Relaxed structures from a DFT study of C on Si's site at the quadruple Shockley stacking fault (4,4) on (0001) in SiC (P63mc); 4H polytype

They can include metastable forms, forms that only their symmetry keeps from distorting, and reference structures, such as a clean host or a free molecule. Many lattices were held, and may come from another functional. Learned potentials proposed many of the starting structures, and made any amorphous part.

A periodic cell with the fault and a point defect at one site (145 C and 143 Si atoms), relaxed in r2SCAN:
288
Lattice="9.2277 -5.3276 0 0 10.6552 0 0 0 30.1986" pbc="T T T"
Si 4.615 -2.664 0.007
Si 7.69 -2.664 0.007
Si 0.001 0 0.007
Si 3.077 0 0.007
Si 6.152 0 0.008
Si 1.539 2.663 0.007
Si 4.615 2.663 0.007
Si 7.69 2.663 0.007
Si 0.001 5.327 0.007
Si 3.077 5.327 0.008
Si 6.152 5.327 0.007
Si 1.539 7.991 0.007
C 4.614 -2.664 1.901
C 7.69 -2.664 1.902
C 0.001 0 1.902
C 3.076 0 1.902
C 6.152 0 1.902
C 1.539 2.664 1.902
C 4.614 2.664 1.902
C 7.69 2.664 1.901
C 0.001 5.328 1.902
C 3.076 5.327 1.902
C 6.152 5.327 1.901
C 1.538 7.991 1.902
Si 6.152 -3.552 2.528
Si 1.539 -0.888 2.528
Si 4.614 -0.888 2.528
Si 7.69 -0.888 2.528
Si 0.001 1.776 2.528
Si 3.076 1.776 2.528
Si 6.152 1.776 2.528
Si 1.538 4.439 2.528
Si 4.615 4.439 2.528
Si 7.69 4.44 2.528
Si 0 7.103 2.528
Si 3.076 7.103 2.527
C 6.152 -3.551 4.416
C 1.539 -0.888 4.416
C 4.614 -0.888 4.416
C 7.69 -0.888 4.416
C 0 1.777 4.416
C 3.076 1.776 4.416
C 6.152 1.777 4.416
C 1.538 4.44 4.416
C 4.614 4.44 4.416
C 7.69 4.44 4.416
C 0 7.104 4.416
C 3.076 7.104 4.415
Si 7.69 -4.439 5.048
Si 6.152 -1.775 5.049
Si 1.538 0.888 5.049
Si 4.614 0.888 5.049
Si 7.69 0.888 5.049
Si 3.076 3.552 5.049
Si 1.538 6.216 5.048
Si 4.614 6.216 5.049
Si 0 8.88 5.049
Si 3.076 -1.776 5.05
Si -0.001 3.552 5.05
Si 6.153 3.552 5.05
C 7.69 -4.439 6.942
C 6.151 -1.775 6.942
C 9.226 -1.774 6.946
C 1.538 0.888 6.943
C 4.614 0.888 6.943
C 7.69 0.889 6.942
C 3.076 3.553 6.943
C 6.154 3.553 6.946
C 1.538 6.215 6.942
C 4.614 6.215 6.942
C 0.001 8.88 6.942
C 3.076 8.877 6.946
Si 6.152 -3.551 7.567
Si 1.538 -0.888 7.57
Si 4.614 -0.888 7.57
Si 7.687 -0.886 7.572
Si 0 1.776 7.57
Si 3.076 1.776 7.568
Si 6.152 1.776 7.569
Si 1.538 4.44 7.57
Si 4.614 4.44 7.57
Si 7.693 4.442 7.572
Si 0 7.104 7.567
Si 3.076 7.1 7.572
C 6.152 -3.551 9.454
C 1.539 -0.889 9.458
C 4.612 -0.889 9.458
C 7.683 -0.883 9.463
C 0 1.778 9.458
C 3.076 1.776 9.455
C 6.152 1.778 9.458
C 1.536 4.44 9.458
C 4.616 4.44 9.458
C 7.697 4.444 9.463
C 0 7.104 9.454
C 3.076 7.096 9.463
Si 7.687 -2.661 10.084
Si 0.01 0.006 10.095
Si 3.076 0 10.083
Si 6.142 0.006 10.095
Si 9.225 0.002 10.084
Si 1.538 2.664 10.083
Si 4.614 2.664 10.083
Si 7.692 2.666 10.084
Si 3.076 5.316 10.095
Si 6.155 5.33 10.084
Si 1.538 7.988 10.084
Si 4.613 7.988 10.084
C 7.685 -2.659 11.971
C 0.021 0.012 11.996
C 3.076 -0.002 11.967
C 6.131 0.012 11.996
C 9.221 0.002 11.971
C 1.536 2.665 11.968
C 4.616 2.665 11.967
C 7.695 2.669 11.971
C 3.076 5.304 11.996
C 6.159 5.33 11.971
C 1.539 7.985 11.971
C 4.612 7.985 11.971
Si 7.699 -4.434 12.599
Si 6.143 -1.771 12.599
Si 9.225 -1.774 12.593
Si 1.573 0.908 12.626
Si 4.579 0.908 12.626
Si 7.681 0.894 12.599
Si 3.076 3.512 12.626
Si 6.155 3.554 12.593
Si 1.538 6.206 12.599
Si 4.614 6.205 12.599
Si 0.009 8.884 12.599
Si 3.076 8.876 12.594
C 7.721 -4.43 14.482
C 6.128 -1.754 14.482
C 9.218 -1.77 14.476
C 7.658 0.898 14.482
C 1.704 0.984 14.543
C 4.448 0.984 14.543
C 3.076 3.36 14.543
C 6.162 3.557 14.477
C 1.545 6.184 14.482
C 4.607 6.184 14.482
C 0.024 8.902 14.482
C 3.076 8.868 14.477
Si 6.152 -3.552 15.112
Si 1.579 -0.855 15.116
Si 4.573 -0.856 15.116
Si 7.679 -0.882 15.11
Si 0.048 1.795 15.116
C 3.076 1.776 15.1
Si 6.103 1.795 15.116
Si 1.545 4.389 15.116
Si 4.606 4.388 15.116
Si 7.7 4.446 15.11
Si 0 7.104 15.112
Si 3.076 7.091 15.11
C 3.076 1.775 16.797
C 6.152 -3.552 16.998
C 9.226 -3.546 16.999
C 4.61 -0.892 16.999
C 7.687 -0.887 16.999
C 6.153 1.781 16.999
C 1.532 4.438 16.999
C 4.619 4.437 16.999
C 7.692 4.441 16.999
C 0 7.103 16.999
C 3.076 7.1 16.999
C 1.542 9.763 16.999
Si 7.692 -4.437 17.62
Si 6.149 -1.776 17.62
Si 9.225 -1.775 17.625
Si 1.553 0.897 17.568
Si 4.598 0.897 17.568
Si 7.688 0.89 17.62
Si 3.076 3.534 17.568
Si 6.155 3.553 17.626
Si 1.537 6.213 17.62
Si 4.615 6.212 17.62
Si 0.003 8.88 17.62
Si 3.076 8.876 17.626
C 7.691 -4.438 19.505
C 6.149 -1.776 19.505
C 9.226 -1.775 19.509
C 1.553 0.895 19.473
C 4.599 0.895 19.472
C 7.688 0.89 19.505
C 3.076 3.535 19.472
C 6.154 3.552 19.509
C 1.537 6.212 19.505
C 4.615 6.212 19.505
C 0.003 8.879 19.505
C 3.076 8.876 19.509
Si 7.688 -2.662 20.133
Si 0.009 0.004 20.117
Si 3.076 0.002 20.12
Si 6.143 0.004 20.117
Si 9.226 0 20.133
Si 1.54 2.662 20.12
Si 4.612 2.662 20.12
Si 7.691 2.665 20.134
Si 3.076 5.317 20.118
Si 6.154 5.328 20.134
Si 1.539 7.988 20.134
Si 4.613 7.988 20.134
C 7.689 -2.664 22.02
C 0.006 0.002 22.01
C 3.076 0 22.012
C 6.147 0.002 22.01
C 1.539 2.662 22.012
C 4.613 2.662 22.012
C 7.691 2.664 22.02
C -0.001 5.327 22.02
C 3.076 5.32 22.01
C 6.154 5.327 22.02
C 1.538 7.989 22.02
C 4.614 7.989 22.02
Si 6.152 -3.553 22.647
Si 1.54 -0.888 22.642
Si 4.613 -0.888 22.642
Si 7.687 -0.887 22.643
Si 0.002 1.776 22.642
Si 3.076 1.775 22.642
Si 6.151 1.776 22.642
Si 1.538 4.437 22.642
Si 4.615 4.437 22.642
Si 7.694 4.441 22.643
Si 0 7.102 22.647
Si 3.076 7.098 22.642
C 6.152 -3.552 24.534
C 1.539 -0.889 24.531
C 4.614 -0.888 24.531
C 7.688 -0.888 24.531
C 0.001 1.775 24.531
C 3.076 1.775 24.531
C 6.152 1.775 24.531
C 1.539 4.438 24.531
C 4.614 4.438 24.531
C 7.692 4.44 24.531
C 0.001 7.103 24.535
C 3.077 7.1 24.531
Si 7.691 -4.44 25.165
Si 6.152 -1.776 25.165
Si 1.539 0.887 25.164
Si 4.614 0.887 25.164
Si 7.69 0.888 25.165
Si 0 3.551 25.163
Si 3.077 3.55 25.164
Si 6.153 3.551 25.163
Si 1.539 6.214 25.165
Si 4.615 6.214 25.165
Si 0.001 8.879 25.165
Si 3.076 8.878 25.163
C 7.691 -4.44 27.059
C 3.077 -1.777 27.058
C 6.152 -1.776 27.059
C 1.539 0.887 27.059
C 4.614 0.887 27.059
C 7.69 0.887 27.059
C 0 3.551 27.058
C 3.077 3.551 27.058
C 6.153 3.551 27.058
C 1.539 6.214 27.059
C 4.615 6.214 27.059
C 0.001 8.879 27.059
Si 6.153 -3.552 27.685
Si 1.539 -0.889 27.685
Si 4.614 -0.889 27.685
Si 7.69 -0.889 27.685
Si 0.001 1.775 27.685
Si 3.077 1.775 27.685
Si 6.152 1.775 27.685
Si 1.539 4.439 27.685
Si 4.615 4.439 27.685
Si 7.691 4.439 27.685
Si 0.001 7.103 27.685
Si 3.077 7.102 27.685
C 6.153 -3.552 29.573
C 1.539 -0.888 29.573
C 4.615 -0.888 29.573
C 7.69 -0.888 29.573
C 0.001 1.776 29.573
C 3.077 1.775 29.573
C 6.152 1.775 29.573
C 1.539 4.439 29.573
C 4.615 4.439 29.573
C 7.69 4.439 29.573
C 0.001 7.103 29.573
C 3.076 7.103 29.573

A periodic cell with the fault and a point defect at one site (145 C and 143 Si atoms), relaxed in r2SCAN:
288
Lattice="9.2277 -5.3276 0 0 10.6552 0 0 0 30.1986" pbc="T T T"
Si 7.69 -2.665 0.004
Si 0 -0.001 0.004
Si 3.076 -0.001 0.004
Si 6.152 -0.001 0.004
Si 1.538 2.662 0.004
Si 4.614 2.662 0.004
Si 7.69 2.662 0.003
Si 0 5.326 0.003
Si 3.076 5.326 0.004
Si 6.152 5.326 0.004
Si 1.538 7.99 0.004
Si 4.614 7.99 0.003
C 4.614 -2.665 1.898
C 7.69 -2.665 1.898
C 0 -0.001 1.898
C 3.076 -0.001 1.898
C 6.152 -0.001 1.898
C 1.538 2.663 1.898
C 4.614 2.663 1.898
C 7.69 2.663 1.898
C 0 5.326 1.898
C 3.076 5.326 1.898
C 6.152 5.327 1.898
C 1.538 7.99 1.898
Si 6.152 -3.553 2.524
Si 1.538 -0.889 2.524
Si 4.614 -0.889 2.524
Si 7.69 -0.889 2.524
Si 0 1.775 2.524
Si 3.076 1.775 2.524
Si 6.152 1.775 2.524
Si 1.538 4.439 2.524
Si 4.614 4.439 2.524
Si 7.69 4.438 2.524
Si 0 7.102 2.524
Si 3.076 7.102 2.524
C 6.152 -3.553 4.412
C 1.538 -0.889 4.412
C 4.614 -0.889 4.412
C 7.69 -0.889 4.412
C 0 1.775 4.412
C 3.076 1.775 4.412
C 6.152 1.775 4.412
C 1.538 4.439 4.412
C 4.614 4.439 4.412
C 7.69 4.439 4.412
C 0 7.103 4.412
C 3.076 7.103 4.412
Si 7.69 -4.441 5.045
Si 3.076 -1.777 5.045
Si 6.152 -1.777 5.045
Si 1.538 0.887 5.045
Si 4.614 0.887 5.045
Si 7.69 0.887 5.045
Si 0 3.551 5.045
Si 3.076 3.551 5.045
Si 6.152 3.551 5.045
Si 1.538 6.215 5.045
Si 4.614 6.215 5.046
Si 0 8.878 5.045
C 7.69 -4.44 6.939
C 3.076 -1.777 6.94
C 6.152 -1.777 6.94
C 1.538 0.887 6.939
C 4.614 0.887 6.94
C 7.69 0.887 6.94
C 0 3.551 6.94
C 3.076 3.552 6.94
C 6.152 3.551 6.94
C 1.538 6.215 6.939
C 4.614 6.215 6.94
C 0 8.878 6.94
Si 6.152 -3.552 7.567
Si 1.538 -0.889 7.565
Si 4.615 -0.889 7.566
Si 7.69 -0.888 7.567
Si 0 1.775 7.565
Si 3.076 1.775 7.565
Si 6.152 1.775 7.567
Si 1.538 4.44 7.566
Si 4.614 4.439 7.567
Si 7.69 4.439 7.566
Si 0 7.103 7.567
Si 3.076 7.103 7.567
C 6.151 -3.552 9.456
C 1.538 -0.889 9.453
C 4.615 -0.889 9.454
C 7.689 -0.888 9.456
C 0 1.776 9.453
C 3.076 1.776 9.453
C 6.153 1.776 9.456
C 1.538 4.44 9.454
C 4.615 4.44 9.456
C 7.69 4.439 9.454
C 0 7.102 9.456
C 3.076 7.102 9.456
Si 4.613 -2.664 10.085
Si 7.69 -2.664 10.084
Si 3.077 -0.001 10.08
Si 6.151 0.001 10.085
Si 1.538 2.664 10.081
Si 4.614 2.663 10.084
Si 7.692 2.664 10.085
Si 0 5.326 10.085
Si 3.076 5.326 10.085
Si 6.153 5.328 10.085
Si 1.538 7.991 10.084
Si 0 10.654 10.08
C 4.611 -2.663 11.976
C 7.69 -2.664 11.973
C 0 -0.001 11.967
C 3.076 0 11.967
C 6.149 0.002 11.976
C 1.538 2.663 11.967
C 4.614 2.663 11.973
C 7.694 2.665 11.976
C 0 5.323 11.976
C 3.077 5.323 11.976
C 6.155 5.329 11.976
C 1.539 7.991 11.973
Si 7.696 -4.438 12.604
Si 3.072 -1.772 12.604
Si 6.151 -1.776 12.599
Si 1.538 0.887 12.585
Si 4.608 0.889 12.604
Si 7.69 0.887 12.601
Si 0.002 3.545 12.605
Si 3.075 3.545 12.605
Si 6.153 3.552 12.599
Si 1.539 6.214 12.599
Si 4.615 6.215 12.601
Si 0.005 8.883 12.604
C 7.704 -4.438 14.498
C 3.068 -1.766 14.498
C 6.153 -1.777 14.484
C 1.538 0.887 14.458
C 4.601 0.89 14.498
C 7.69 0.887 14.49
C 0.005 3.538 14.498
C 3.072 3.539 14.498
C 6.151 3.551 14.484
C 1.539 6.216 14.484
C 4.615 6.215 14.49
C 0.009 8.889 14.498
Si 6.161 -3.554 15.115
Si 4.616 -0.889 15.118
Si 7.696 -0.895 15.115
Si 1.539 -0.847 15.143
Si 0.036 1.755 15.143
Si 3.041 1.755 15.143
Si 6.144 1.774 15.115
Si 1.538 4.441 15.118
Si 4.609 4.432 15.115
Si 7.689 4.438 15.118
Si 0.003 7.111 15.115
Si 3.074 7.111 15.114
C 6.185 -3.56 17.004
C 4.624 -0.894 17.007
C 7.713 -0.913 17.004
C 6.12 1.768 17.004
C 1.539 4.45 17.007
C 4.592 4.415 17.004
C 7.681 4.434 17.007
C 0.01 7.135 17.004
C 3.067 7.134 17.004
C 1.539 -0.693 17.069
C 0.171 1.677 17.069
C 2.906 1.677 17.069
Si 7.739 -4.455 17.634
Si 6.162 -1.782 17.629
Si 3.065 -1.728 17.634
C 1.539 0.887 17.631
Si 4.566 0.873 17.634
Si 7.69 0.887 17.625
Si 0.037 3.516 17.634
Si 3.04 3.516 17.634
Si 6.143 3.546 17.629
Si 1.539 6.226 17.629
Si 4.615 6.215 17.625
Si 0.012 8.928 17.634
C 1.539 0.887 19.307
C 7.69 -4.441 19.511
C 3.077 -1.777 19.511
C 6.154 -1.778 19.511
C 4.615 0.887 19.511
C 7.69 0.887 19.507
C 0.001 3.552 19.511
C 3.077 3.552 19.511
C 6.151 3.55 19.512
C 1.539 6.217 19.511
C 4.615 6.215 19.507
C 0 8.878 19.511
Si 4.614 -2.664 20.133
Si 7.692 -2.665 20.136
Si 0.016 0.008 20.086
Si 3.061 0.008 20.086
Si 6.152 -0.001 20.133
Si 1.539 2.645 20.086
Si 4.613 2.662 20.136
Si 7.691 2.664 20.133
Si 0.001 5.327 20.133
Si 3.076 5.327 20.133
Si 6.153 5.327 20.133
Si 1.539 7.992 20.136
C 7.69 -2.664 22.021
C 0.016 0.008 21.989
C 3.062 0.008 21.989
C 6.152 0.001 22.019
C 1.539 2.646 21.989
C 4.615 2.663 22.021
C 7.692 2.663 22.019
C 0 5.325 22.019
C 3.078 5.325 22.019
C 6.154 5.328 22.019
C 1.539 7.99 22.021
C 4.613 7.99 22.019
Si 6.152 -3.551 22.646
Si 1.539 -0.886 22.635
Si 4.607 -0.884 22.631
Si 7.689 -0.889 22.646
Si 0.003 1.773 22.635
Si 3.074 1.774 22.635
Si 6.153 1.776 22.646
Si 1.539 4.43 22.631
Si 4.616 4.439 22.646
Si 7.698 4.443 22.631
Si 0.002 7.101 22.646
Si 3.076 7.101 22.646
C 6.152 -3.552 24.532
C 1.539 -0.888 24.525
C 4.609 -0.886 24.523
C 7.689 -0.889 24.532
C 0.002 1.774 24.525
C 3.075 1.774 24.525
C 6.153 1.775 24.532
C 1.539 4.432 24.523
C 4.615 4.439 24.532
C 7.696 4.442 24.523
C 0.001 7.101 24.532
C 3.076 7.101 24.532
Si 7.692 -4.44 25.16
Si 6.149 -1.775 25.16
Si 1.539 0.887 25.16
Si 4.613 0.888 25.16
Si 7.69 0.887 25.164
Si 0 3.549 25.16
Si 3.077 3.549 25.16
Si 6.156 3.552 25.16
Si 1.539 6.211 25.16
Si 4.614 6.214 25.164
Si 0.002 8.879 25.16
Si 3.075 8.879 25.16
C 7.691 -4.441 27.055
C 6.15 -1.776 27.054
C 1.538 0.887 27.055
C 4.614 0.887 27.055
C 7.69 0.887 27.057
C 0 3.55 27.055
C 3.076 3.55 27.055
C 6.154 3.552 27.054
C 1.538 6.212 27.054
C 4.614 6.214 27.057
C 0.001 8.878 27.055
C 3.076 8.878 27.055
Si 6.152 -3.553 27.681
Si 1.538 -0.889 27.681
Si 4.613 -0.889 27.681
Si 7.69 -0.89 27.681
Si 0.001 1.774 27.681
Si 3.076 1.774 27.681
Si 6.152 1.775 27.681
Si 1.538 4.437 27.681
Si 4.615 4.438 27.681
Si 7.691 4.439 27.681
Si 0.001 7.102 27.681
Si 3.076 7.102 27.681
C 6.152 -3.553 29.569
C 1.538 -0.889 29.57
C 4.614 -0.889 29.569
C 7.69 -0.89 29.569
C 0 1.775 29.569
C 3.076 1.775 29.569
C 6.152 1.775 29.569
C 1.538 4.438 29.569
C 4.614 4.438 29.569
C 7.69 4.439 29.569
C 0.001 7.102 29.569
C 3.076 7.102 29.569

A periodic cell with the fault and a point defect at one site (145 C and 143 Si atoms), relaxed in r2SCAN:
288
Lattice="9.2277 -5.3276 0 0 10.6552 0 0 0 30.1986" pbc="T T T"
Si 4.614 -2.664 0.011
Si 7.689 -2.664 0.01
Si 0 0 0.01
Si 3.076 0 0.01
Si 6.152 0 0.011
Si 1.538 2.664 0.01
Si 4.614 2.664 0.01
Si 7.69 2.664 0.011
Si 0 5.328 0.011
Si 3.076 5.327 0.011
Si 6.152 5.328 0.011
Si 1.538 7.991 0.01
C 4.613 -2.664 1.905
C 7.689 -2.664 1.905
C 0 0 1.904
C 3.076 0 1.904
C 6.151 0 1.905
C 1.538 2.663 1.904
C 4.614 2.664 1.905
C 7.69 2.664 1.905
C 0 5.327 1.905
C 3.076 5.327 1.905
C 6.152 5.328 1.905
C 1.538 7.991 1.904
Si 6.152 -3.551 2.532
Si 1.538 -0.888 2.531
Si 4.613 -0.888 2.531
Si 7.689 -0.888 2.532
Si 0 1.776 2.531
Si 3.076 1.776 2.531
Si 6.152 1.776 2.532
Si 1.538 4.439 2.531
Si 4.614 4.439 2.532
Si 7.69 4.44 2.531
Si 0 7.103 2.532
Si 3.075 7.103 2.532
C 6.151 -3.551 4.42
C 1.538 -0.889 4.418
C 4.613 -0.888 4.419
C 7.688 -0.889 4.42
C 0 1.776 4.418
C 3.076 1.776 4.418
C 6.152 1.777 4.42
C 1.538 4.438 4.419
C 4.615 4.439 4.42
C 7.691 4.44 4.419
C 0.001 7.102 4.42
C 3.075 7.102 4.42
Si 7.69 -4.44 5.052
Si 3.076 -1.777 5.052
Si 6.149 -1.775 5.055
Si 1.538 0.887 5.05
Si 4.614 0.888 5.052
Si 7.69 0.888 5.051
Si 0 3.551 5.052
Si 3.076 3.551 5.052
Si 6.155 3.553 5.055
Si 1.538 6.212 5.055
Si 4.614 6.215 5.051
Si 0 8.879 5.052
C 7.689 -4.438 6.946
C 9.226 -1.777 6.946
C 1.538 0.887 6.943
C 4.614 0.889 6.946
C 7.69 0.887 6.944
C 3.078 3.55 6.946
C 4.614 6.215 6.944
C 0.001 8.877 6.946
C 3.074 8.877 6.946
C 6.144 -1.772 6.952
C 6.159 3.555 6.952
C 1.538 6.206 6.952
Si 6.149 -3.55 7.571
Si 1.538 -0.889 7.57
Si 4.603 -0.883 7.582
Si 7.686 -0.888 7.571
Si 0 1.775 7.57
Si 3.076 1.775 7.57
Si 6.154 1.777 7.571
Si 1.538 4.427 7.582
Si 4.617 4.44 7.571
Si 7.7 4.445 7.582
Si 0 7.099 7.571
Si 3.075 7.099 7.571
C 9.226 -3.551 9.453
C 6.147 -3.548 9.457
C 4.592 -0.876 9.482
C 7.683 -0.887 9.457
C 3.077 1.776 9.453
C 6.156 1.78 9.457
C 1.538 4.415 9.482
C 4.62 4.441 9.457
C 7.711 4.451 9.482
C 0.002 7.096 9.457
C 3.074 7.097 9.457
C 1.538 9.765 9.453
Si 7.687 -2.663 10.081
Si 0.035 0.02 10.114
Si 3.04 0.02 10.114
Si 6.143 0.005 10.085
Si 1.538 2.622 10.114
Si 4.616 2.665 10.081
Si 7.698 2.668 10.085
Si -0.001 5.317 10.085
Si 3.076 5.317 10.085
Si 6.16 5.332 10.085
Si 1.538 7.988 10.081
Si 4.605 7.995 10.085
C 7.682 -2.66 11.966
C 4.591 -2.643 11.968
C 6.122 0.009 11.968
C 0.165 0.095 12.033
C 2.911 0.095 12.033
C 1.538 2.473 12.033
C 4.621 2.668 11.966
C 7.712 2.685 11.968
C 0.007 5.297 11.968
C 3.069 5.297 11.968
C 6.181 5.336 11.968
C 1.538 7.982 11.966
Si 7.738 -4.426 12.597
Si 6.142 -1.771 12.59
Si 3.039 -1.742 12.597
C 1.538 0.888 12.592
Si 4.566 0.902 12.598
Si 7.689 0.887 12.593
Si 0.012 3.503 12.598
Si 3.064 3.503 12.598
Si 6.161 3.557 12.59
Si 1.538 6.205 12.59
Si 4.614 6.215 12.593
Si 0.036 8.913 12.598
C 1.538 0.888 14.272
C 7.688 -4.439 14.474
C 6.15 -1.775 14.473
C 9.226 -1.775 14.474
C 4.615 0.889 14.474
C 7.69 0.887 14.475
C 3.078 3.552 14.474
C 6.153 3.552 14.473
C 1.538 6.214 14.473
C 4.614 6.215 14.475
C 0 8.877 14.474
C 3.076 8.877 14.474
Si 6.153 -3.551 15.102
Si 1.538 -0.87 15.054
Si 4.613 -0.888 15.101
Si 7.689 -0.89 15.102
Si 0.016 1.766 15.054
Si 3.06 1.766 15.054
Si 6.151 1.777 15.102
Si 1.538 4.438 15.101
Si 4.615 4.438 15.102
Si 7.691 4.44 15.101
Si 0.001 7.103 15.102
Si 3.074 7.103 15.102
C 6.153 -3.552 16.993
C 1.538 -0.872 16.963
C 4.616 -0.889 16.99
C 7.691 -0.889 16.993
C 0.014 1.768 16.963
C 3.062 1.768 16.963
C 6.15 1.776 16.993
C 1.538 4.441 16.99
C 4.613 4.438 16.993
C 7.688 4.439 16.99
C 0.001 7.105 16.993
C 3.075 7.105 16.993
Si 7.696 -4.44 17.606
Si 3.073 -1.771 17.606
Si 6.152 -1.776 17.618
Si 1.538 0.888 17.61
Si 4.608 0.887 17.606
Si 7.69 0.888 17.618
Si 0.003 3.546 17.606
Si 3.073 3.547 17.606
Si 6.151 3.551 17.617
Si 1.538 6.216 17.617
Si 4.614 6.215 17.618
Si 0.003 8.884 17.606
C 7.693 -4.438 19.497
C 3.073 -1.774 19.497
C 6.151 -1.776 19.504
C 1.538 0.888 19.499
C 4.611 0.889 19.497
C 7.69 0.888 19.504
C 0 3.548 19.497
C 3.076 3.548 19.497
C 6.153 3.552 19.504
C 1.538 6.214 19.504
C 4.614 6.215 19.504
C 0.003 8.881 19.497
Si 4.612 -2.663 20.128
Si 7.69 -2.664 20.129
Si 0.001 0 20.128
Si 3.075 0.001 20.128
Si 6.15 0.001 20.128
Si 1.538 2.662 20.128
Si 4.614 2.664 20.129
Si 7.692 2.665 20.128
Si 0 5.325 20.128
Si 3.076 5.325 20.129
Si 6.154 5.329 20.128
Si 1.538 7.992 20.129
C 4.613 -2.663 22.018
C 7.69 -2.664 22.018
C 0 0 22.017
C 3.076 0 22.017
C 6.151 0 22.018
C 1.538 2.663 22.018
C 4.614 2.664 22.018
C 7.691 2.664 22.018
C 0 5.326 22.018
C 3.076 5.326 22.018
C 6.153 5.328 22.018
C 1.538 7.991 22.018
Si 6.152 -3.551 22.645
Si 1.538 -0.888 22.646
Si 4.613 -0.888 22.646
Si 7.689 -0.888 22.645
Si 0 1.776 22.646
Si 3.076 1.776 22.646
Si 6.152 1.776 22.645
Si 1.538 4.439 22.646
Si 4.614 4.439 22.645
Si 7.69 4.44 22.646
Si 0 7.103 22.645
Si 3.076 7.103 22.645
C 6.152 -3.552 24.534
C 1.538 -0.888 24.534
C 4.614 -0.888 24.534
C 7.69 -0.888 24.534
C 0 1.776 24.534
C 3.076 1.776 24.534
C 6.152 1.776 24.534
C 1.538 4.439 24.534
C 4.614 4.44 24.534
C 7.69 4.44 24.534
C 0 7.103 24.534
C 3.076 7.103 24.534
Si 7.69 -4.44 25.167
Si 3.076 -1.776 25.167
Si 6.152 -1.776 25.167
Si 1.538 0.888 25.167
Si 4.614 0.888 25.167
Si 7.69 0.888 25.167
Si 0 3.552 25.167
Si 3.076 3.552 25.167
Si 6.152 3.552 25.167
Si 1.538 6.215 25.167
Si 4.614 6.216 25.167
Si 0 8.879 25.167
C 7.69 -4.44 27.061
C 3.076 -1.776 27.061
C 6.152 -1.776 27.061
C 1.538 0.888 27.061
C 4.614 0.888 27.061
C 7.69 0.888 27.061
C 0 3.552 27.061
C 3.076 3.552 27.061
C 6.152 3.552 27.061
C 1.538 6.216 27.061
C 4.614 6.216 27.061
C 0 8.879 27.061
Si 6.152 -3.552 27.688
Si 1.538 -0.888 27.687
Si 4.614 -0.888 27.688
Si 7.69 -0.888 27.688
Si 0 1.776 27.687
Si 3.076 1.776 27.688
Si 6.152 1.776 27.688
Si 1.538 4.44 27.688
Si 4.614 4.44 27.688
Si 7.69 4.44 27.688
Si 0 7.103 27.688
Si 3.076 7.103 27.688
C 6.152 -3.552 29.576
C 1.538 -0.888 29.576
C 4.614 -0.888 29.576
C 7.69 -0.888 29.576
C 0 1.776 29.576
C 3.076 1.776 29.576
C 6.152 1.776 29.576
C 1.538 4.44 29.576
C 4.614 4.44 29.576
C 7.69 4.44 29.576
C 0 7.103 29.576
C 3.076 7.103 29.576
